Relaxed structures from a DFT study of gaseous Mo(OMe)3; name: trimethoxomolybdenum

They can include metastable forms and fragments. An ion may have rearranged or come apart. Learned potentials proposed many of the starting structures.

The neutral form of Mo(OMe)3 (3 C, 9 H, 1 Mo and 3 O atoms, quartet), relaxed in ωB97X-D3(BJ):
16
pbc="F F F"
Mo 0.973 -0.13 -0.014
C 0.282 2.769 0.37
O 1.225 1.728 0.236
H -0.76 2.401 0.32
H 0.422 3.511 -0.436
H 0.42 3.279 1.339
C -0.316 -1.671 2.219
O 0.82 -1.271 1.485
H -1.253 -1.249 1.808
H -0.223 -1.342 3.269
H -0.404 -2.772 2.209
C -0.278 -1.056 -2.585
O 0.847 -0.844 -1.761
H -0.361 -2.126 -2.841
H -0.174 -0.482 -3.522
H -1.222 -0.746 -2.096

The cation of Mo(OMe)3 (3 C, 9 H, 1 Mo and 3 O atoms, charge +1, singlet), relaxed in ωB97X-D3(BJ):
16
pbc="F F F"
Mo -0.03 0.004 0.001
C 0.561 3.131 0.321
O 0.291 1.73 0.181
H 0.343 3.425 1.356
H -0.079 3.676 -0.385
H 1.622 3.293 0.086
C -0.133 -1.868 2.591
O -0.1 -1.034 1.426
H 0.55 -2.713 2.424
H -1.163 -2.225 2.722
H 0.187 -1.272 3.456
C -0.422 -1.263 -2.909
O -0.251 -0.688 -1.608
H -1.038 -0.58 -3.508
H -0.914 -2.238 -2.796
H 0.574 -1.38 -3.358

The anion of Mo(OMe)3 (3 C, 9 H, 1 Mo and 3 O atoms, charge -1, triplet), relaxed in ωB97X-D3(BJ):
16
pbc="F F F"
Mo 1.115 -0.156 0.078
C 0.237 2.709 0.281
O 1.264 1.764 0.275
H -0.493 2.539 1.099
H -0.338 2.716 -0.667
H 0.661 3.727 0.421
C -0.475 -1.557 2.205
O 0.761 -1.256 1.632
H -1.015 -0.653 2.551
H -0.33 -2.217 3.089
H -1.151 -2.087 1.504
C -0.078 -1.107 -2.508
O 1.04 -0.936 -1.692
H 0.224 -1.581 -3.468
H -0.576 -0.147 -2.755
H -0.847 -1.758 -2.044
